Relaxed structures: I-42d AgGaTe2(101) on P63/mmc MoTe2(0001)

2 cells of AgGaTe2(101) on 8 of MoTe2(0001), with [010] along [1-100]; the film is strained by +4.1% and −2.8% in the plane and −0.1% along its normal. The learned potential PET-MAD placed the film on the substrate, for up to three pairs of terminations. DFT then relaxed up to 6 Å on each side of the interface, with the rest of the substrate held and the rest of the film rigid, and the same atoms of each slab alone.

The interface (16 Ag, 16 Ga, 32 Mo and 96 Te atoms), relaxed in r2SCAN+rVV10:
160
Lattice="0 6.1415 0 -14.1833 0 0 0 0 64" pbc="T T F"
Te -12.415 1.024 7.505
Te -8.869 1.024 7.505
Te -5.324 1.024 7.505
Te -1.778 1.024 7.505
Te -10.642 4.094 7.505
Te -7.097 4.094 7.505
Te -3.551 4.094 7.505
Te -0.005 4.094 7.505
Mo -10.644 2.048 9.295
Mo -7.099 2.048 9.295
Mo -3.553 2.048 9.295
Mo -0.007 2.048 9.295
Mo -12.417 5.119 9.295
Mo -8.871 5.119 9.295
Mo -5.326 5.119 9.295
Mo -1.78 5.119 9.295
Te -12.416 1.024 11.088
Te -8.87 1.024 11.088
Te -5.325 1.024 11.088
Te -1.779 1.024 11.088
Te -10.643 4.094 11.088
Te -7.098 4.094 11.088
Te -3.552 4.094 11.088
Te -0.006 4.094 11.088
Te -10.637 2.047 14.566
Te -7.092 2.047 14.566
Te -3.546 2.047 14.566
Te 0 2.047 14.566
Te -12.41 5.118 14.566
Te -8.865 5.118 14.566
Te -5.319 5.118 14.566
Te -1.773 5.118 14.566
Mo -12.41 1.024 16.362
Mo -8.865 1.024 16.362
Mo -5.319 1.024 16.362
Mo -1.773 1.024 16.362
Mo -10.637 4.094 16.362
Mo -7.092 4.094 16.362
Mo -3.546 4.094 16.362
Mo 0 4.094 16.362
Te -10.637 2.047 18.157
Te -7.092 2.047 18.157
Te -3.546 2.047 18.157
Te 0 2.047 18.157
Te -12.41 5.118 18.157
Te -8.865 5.118 18.157
Te -5.319 5.118 18.157
Te -1.773 5.118 18.157
Te -12.41 1.024 21.686
Te -8.865 1.024 21.686
Te -5.319 1.024 21.686
Te -1.773 1.024 21.686
Te -10.637 4.094 21.686
Te -7.092 4.094 21.686
Te -3.546 4.094 21.686
Te 0 4.094 21.686
Mo -10.637 2.047 23.481
Mo -7.092 2.047 23.481
Mo -3.546 2.047 23.481
Mo 0 2.047 23.481
Mo -12.41 5.118 23.481
Mo -8.865 5.118 23.481
Mo -5.319 5.118 23.481
Mo -1.773 5.118 23.481
Te -12.41 1.024 25.277
Te -8.865 1.024 25.277
Te -5.319 1.024 25.277
Te -1.773 1.024 25.277
Te -10.637 4.094 25.277
Te -7.092 4.094 25.277
Te -3.546 4.094 25.277
Te 0 4.094 25.277
Te -10.627 2.082 28.746
Te -7.081 2.065 28.74
Te -8.872 5.139 28.735
Te -3.54 2.077 28.759
Te -0.01 2.09 28.75
Te -5.32 5.15 28.756
Te -12.414 5.151 28.756
Te -1.769 5.158 28.753
Mo -8.848 1.036 30.53
Mo -12.413 1.077 30.527
Mo -10.629 4.128 30.548
Mo -7.114 4.11 30.529
Mo -3.533 4.132 30.54
Mo -5.317 1.063 30.555
Mo -1.767 1.054 30.557
Mo -0.009 4.13 30.552
Te -14.178 2.083 32.349
Te -10.614 2.058 32.313
Te -7.097 2.076 32.342
Te -3.537 2.098 32.338
Te -8.862 5.144 32.349
Te -5.339 5.126 32.3
Te -12.412 5.186 32.306
Te -1.776 5.15 32.361
Te -4.922 0.501 35.498
Te -12.079 3.592 35.53
Ag -10.564 1.454 35.8
Ag -3.309 4.594 35.784
Ag -13.52 1.681 36.741
Ag -6.422 4.786 36.721
Te -1.962 2.812 37.196
Te -9.077 5.888 37.176
Ga -4.148 1.374 37.801
Ga -11.239 4.423 37.82
Te -6.271 2.822 38.56
Te -13.355 5.879 38.587
Ga -8.431 1.391 39.161
Ga -1.343 4.47 39.172
Te -10.48 2.919 39.829
Te -3.397 6.002 39.817
Ag -12.696 1.475 40.6
Ag -5.604 4.546 40.6
Te -0.676 3.055 41.306
Te -7.768 6.126 41.306
Ag -2.847 1.482 42.01
Ag -9.938 4.553 42.01
Te -5.063 2.957 42.799
Te -12.155 6.028 42.799
Ga -7.162 1.448 43.411
Ga -0.071 4.519 43.411
Te -9.309 2.853 44.103
Te -2.218 5.924 44.103
Ga -11.451 1.444 44.799
Ga -4.359 4.515 44.799
Te -13.54 2.961 45.411
Te -6.449 6.032 45.411
Ag -1.565 1.475 46.195
Ag -8.657 4.546 46.195
Te -3.728 3.055 46.901
Te -10.82 6.126 46.901
Ag -5.899 1.482 47.605
Ag -12.991 4.553 47.605
Te -8.116 2.957 48.394
Te -1.024 6.028 48.394
Ga -10.215 1.448 49.006
Ga -3.123 4.519 49.006
Te -12.362 2.853 49.698
Te -5.27 5.924 49.698
Ga -0.32 1.444 50.394
Ga -7.411 4.515 50.394
Te -2.41 2.961 51.006
Te -9.501 6.032 51.006
Ag -4.642 1.516 51.783
Ag -11.734 4.587 51.783
Te -13.885 0.014 52.515
Te -6.793 3.085 52.515
Ag -8.794 1.314 53.303
Ag -1.702 4.385 53.303
Te -11.078 2.846 53.847
Te -3.986 5.916 53.847
Ga -13.264 1.466 54.647
Ga -6.173 4.537 54.647
Ga -3.408 1.833 55.291
Ga -10.5 4.903 55.291
Te -1.081 2.939 55.597
Te -8.172 6.01 55.597
Te -5.378 2.899 56.515
Te -12.47 5.97 56.515

The strained slab of I-42d AgGaTe2(101) alone (16 Ag, 16 Ga and 32 Te atoms), relaxed in r2SCAN+rVV10:
64
Lattice="0 6.1415 0 -14.1833 0 0 0 0 34.56" pbc="T T F"
Te -4.918 0.547 6.726
Te -12.011 3.618 6.726
Ag -10.535 1.568 7.401
Ag -3.44 4.64 7.4
Ag -13.448 1.796 8.118
Ag -6.355 4.867 8.117
Te -1.954 2.82 8.576
Te -9.045 5.891 8.576
Ga -4.162 1.363 9.071
Ga -11.254 4.434 9.071
Te -6.263 2.824 9.891
Te -13.355 5.895 9.892
Ga -8.443 1.424 10.536
Ga -1.352 4.495 10.536
Te -10.511 2.955 11.143
Te -3.419 6.026 11.143
Ag -12.698 1.478 11.941
Ag -5.606 4.549 11.941
Te -0.678 3.058 12.647
Te -7.77 6.129 12.647
Ag -2.849 1.485 13.351
Ag -9.94 4.556 13.351
Te -5.065 2.96 14.14
Te -12.157 6.03 14.14
Ga -7.165 1.451 14.752
Ga -0.073 4.522 14.752
Te -9.312 2.856 15.444
Te -2.22 5.927 15.444
Ga -11.453 1.447 16.14
Ga -4.361 4.518 16.14
Te -13.543 2.963 16.752
Te -6.451 6.034 16.752
Ag -1.567 1.478 17.536
Ag -8.659 4.549 17.536
Te -3.731 3.058 18.242
Te -10.822 6.129 18.242
Ag -5.901 1.485 18.946
Ag -12.993 4.556 18.946
Te -8.118 2.96 19.735
Te -1.026 6.03 19.735
Ga -10.217 1.451 20.347
Ga -3.125 4.522 20.347
Te -12.364 2.856 21.039
Te -5.272 5.927 21.039
Ga -0.322 1.447 21.735
Ga -7.413 4.518 21.735
Te -2.412 2.963 22.347
Te -9.503 6.034 22.347
Ag -4.644 1.518 23.124
Ag -11.736 4.589 23.124
Te -13.887 0.017 23.856
Te -6.795 3.087 23.856
Ag -8.796 1.317 24.643
Ag -1.704 4.388 24.643
Te -11.08 2.848 25.188
Te -3.988 5.919 25.188
Ga -13.267 1.469 25.988
Ga -6.175 4.54 25.988
Ga -3.41 1.835 26.632
Ga -10.502 4.906 26.632
Te -1.083 2.942 26.938
Te -8.174 6.013 26.938
Te -5.381 2.902 27.856
Te -12.472 5.973 27.856

The interface (16 Ag, 16 Ga, 32 Mo and 96 Te atoms), relaxed in r2SCAN+rVV10:
160
Lattice="0 6.1415 0 -14.1833 0 0 0 0 64" pbc="T T F"
Te -12.415 1.024 7.414
Te -8.869 1.024 7.414
Te -5.324 1.024 7.414
Te -1.778 1.024 7.414
Te -10.642 4.094 7.414
Te -7.097 4.094 7.414
Te -3.551 4.094 7.414
Te -0.005 4.094 7.414
Mo -10.644 2.048 9.204
Mo -7.099 2.048 9.204
Mo -3.553 2.048 9.204
Mo -0.007 2.048 9.204
Mo -12.417 5.119 9.204
Mo -8.871 5.119 9.204
Mo -5.326 5.119 9.204
Mo -1.78 5.119 9.204
Te -12.416 1.024 10.998
Te -8.87 1.024 10.998
Te -5.325 1.024 10.998
Te -1.779 1.024 10.998
Te -10.643 4.094 10.998
Te -7.098 4.094 10.998
Te -3.552 4.094 10.998
Te -0.006 4.094 10.998
Te -10.637 2.047 14.476
Te -7.092 2.047 14.476
Te -3.546 2.047 14.476
Te 0 2.047 14.476
Te -12.41 5.118 14.476
Te -8.865 5.118 14.476
Te -5.319 5.118 14.476
Te -1.773 5.118 14.476
Mo -12.41 1.024 16.271
Mo -8.865 1.024 16.271
Mo -5.319 1.024 16.271
Mo -1.773 1.024 16.271
Mo -10.637 4.094 16.271
Mo -7.092 4.094 16.271
Mo -3.546 4.094 16.271
Mo 0 4.094 16.271
Te -10.637 2.047 18.066
Te -7.092 2.047 18.066
Te -3.546 2.047 18.066
Te 0 2.047 18.066
Te -12.41 5.118 18.066
Te -8.865 5.118 18.066
Te -5.319 5.118 18.066
Te -1.773 5.118 18.066
Te -12.41 1.024 21.595
Te -8.865 1.024 21.595
Te -5.319 1.024 21.595
Te -1.773 1.024 21.595
Te -10.637 4.094 21.595
Te -7.092 4.094 21.595
Te -3.546 4.094 21.595
Te 0 4.094 21.595
Mo -10.637 2.047 23.39
Mo -7.092 2.047 23.39
Mo -3.546 2.047 23.39
Mo 0 2.047 23.39
Mo -12.41 5.118 23.39
Mo -8.865 5.118 23.39
Mo -5.319 5.118 23.39
Mo -1.773 5.118 23.39
Te -12.41 1.024 25.186
Te -8.865 1.024 25.186
Te -5.319 1.024 25.186
Te -1.773 1.024 25.186
Te -10.637 4.094 25.186
Te -7.092 4.094 25.186
Te -3.546 4.094 25.186
Te 0 4.094 25.186
Te -14.155 2.089 28.668
Te -10.622 2.101 28.671
Te -7.075 2.111 28.65
Te -3.512 2.101 28.66
Te -12.396 5.172 28.676
Te -8.847 5.178 28.658
Te -5.299 5.172 28.656
Te -1.753 5.163 28.662
Mo -5.301 1.091 30.434
Mo -12.39 1.079 30.478
Mo -8.834 1.081 30.452
Mo -1.741 1.064 30.458
Mo -14.175 4.133 30.459
Mo -10.611 4.156 30.456
Mo -7.076 4.153 30.452
Mo -3.527 4.15 30.457
Te -10.597 2.114 32.243
Te -7.063 2.108 32.249
Te -3.521 2.089 32.232
Te -12.401 5.153 32.243
Te -5.307 5.199 32.223
Te -14.167 2.093 32.27
Te -8.84 5.184 32.252
Te -1.759 5.16 32.26
Te -11.684 0.622 35.512
Te -4.504 3.586 35.593
Te -1.802 0.658 36.343
Te -8.881 3.711 36.338
Ga -6.571 2.606 36.712
Ga -13.67 5.697 36.707
Ga -10.88 2.278 37.343
Ga -3.784 5.353 37.357
Te -5.997 0.54 38.119
Te -13.077 3.638 38.117
Ag -1.155 2.063 38.633
Ag -8.269 5.121 38.634
Te -10.216 0.817 39.446
Te -3.12 3.885 39.454
Ag -5.274 2.296 40.144
Ag -12.365 5.375 40.154
Te -0.413 0.69 40.953
Te -7.505 3.76 40.953
Ga -9.604 2.252 41.565
Ga -2.512 5.322 41.565
Te -4.659 0.586 42.257
Te -11.751 3.657 42.257
Ga -13.892 2.248 42.953
Ga -6.8 5.318 42.953
Te -8.89 0.693 43.565
Te -1.799 3.764 43.565
Ag -4.006 2.279 44.349
Ag -11.098 5.349 44.349
Te -13.262 0.788 45.054
Te -6.17 3.859 45.054
Ag -8.341 2.286 45.759
Ag -1.249 5.357 45.759
Te -3.466 0.69 46.548
Te -10.557 3.76 46.548
Ga -12.656 2.252 47.16
Ga -5.565 5.322 47.16
Te -7.712 0.586 47.852
Te -0.62 3.657 47.852
Ga -2.761 2.248 48.548
Ga -9.853 5.318 48.548
Te -11.943 0.693 49.16
Te -4.851 3.764 49.16
Ag -7.059 2.279 49.944
Ag -14.151 5.349 49.944
Te -2.131 0.788 50.65
Te -9.223 3.859 50.65
Ag -11.393 2.286 51.354
Ag -4.301 5.357 51.354
Te -6.485 0.694 52.162
Te -13.577 3.765 52.162
Ga -1.465 2.228 52.758
Ga -8.557 5.298 52.758
Te -10.727 0.564 53.414
Te -3.636 3.635 53.414
Ga -5.744 2.173 54.24
Ga -12.836 5.244 54.24
Te -0.883 0.545 54.718
Te -7.975 3.616 54.718
Ag -10.662 2.621 55.188
Ag -3.57 5.692 55.188
Ag -13.586 2.393 55.856
Ag -6.494 5.463 55.856
Te -5.017 1.352 56.599
Te -12.108 4.423 56.599

The strained slab of I-42d AgGaTe2(101) alone (16 Ag, 16 Ga and 32 Te atoms), relaxed in r2SCAN+rVV10:
64
Lattice="0 6.1415 0 -14.1833 0 0 0 0 34.56" pbc="T T F"
Te -11.674 0.662 6.714
Te -4.582 3.733 6.712
Te -1.764 0.658 7.643
Te -8.855 3.731 7.643
Ga -6.524 2.651 7.953
Ga -13.616 5.72 7.954
Ga -10.856 2.268 8.586
Ga -3.765 5.338 8.585
Te -5.95 0.587 9.364
Te -13.042 3.657 9.365
Ag -1.13 2.109 9.912
Ag -8.221 5.18 9.912
Te -10.222 0.819 10.707
Te -3.13 3.89 10.707
Ag -5.281 2.314 11.423
Ag -12.373 5.385 11.423
Te -0.423 0.695 12.215
Te -7.515 3.766 12.215
Ga -9.614 2.257 12.827
Ga -2.523 5.328 12.827
Te -4.67 0.591 13.519
Te -11.761 3.662 13.519
Ga -13.902 2.253 14.215
Ga -6.811 5.324 14.215
Te -8.901 0.699 14.827
Te -1.809 3.77 14.827
Ag -4.017 2.284 15.611
Ag -11.108 5.355 15.611
Te -13.272 0.793 16.317
Te -6.18 3.864 16.317
Ag -8.351 2.291 17.021
Ag -1.259 5.362 17.021
Te -3.476 0.695 17.81
Te -10.568 3.766 17.81
Ga -12.667 2.257 18.422
Ga -5.575 5.328 18.422
Te -7.722 0.591 19.114
Te -0.63 3.662 19.114
Ga -2.772 2.253 19.81
Ga -9.863 5.324 19.81
Te -11.953 0.699 20.422
Te -4.861 3.77 20.422
Ag -7.069 2.284 21.206
Ag -14.161 5.355 21.206
Te -2.141 0.793 21.912
Te -9.233 3.864 21.912
Ag -11.403 2.291 22.616
Ag -4.312 5.362 22.616
Te -6.495 0.699 23.424
Te -13.587 3.77 23.424
Ga -1.475 2.233 24.02
Ga -8.567 5.304 24.02
Te -10.738 0.57 24.676
Te -3.646 3.641 24.676
Ga -5.755 2.179 25.502
Ga -12.846 5.25 25.502
Te -0.893 0.551 25.981
Te -7.985 3.621 25.981
Ag -10.672 2.626 26.45
Ag -3.58 5.697 26.45
Ag -13.596 2.398 27.118
Ag -6.504 5.469 27.118
Te -5.027 1.357 27.861
Te -12.119 4.428 27.861
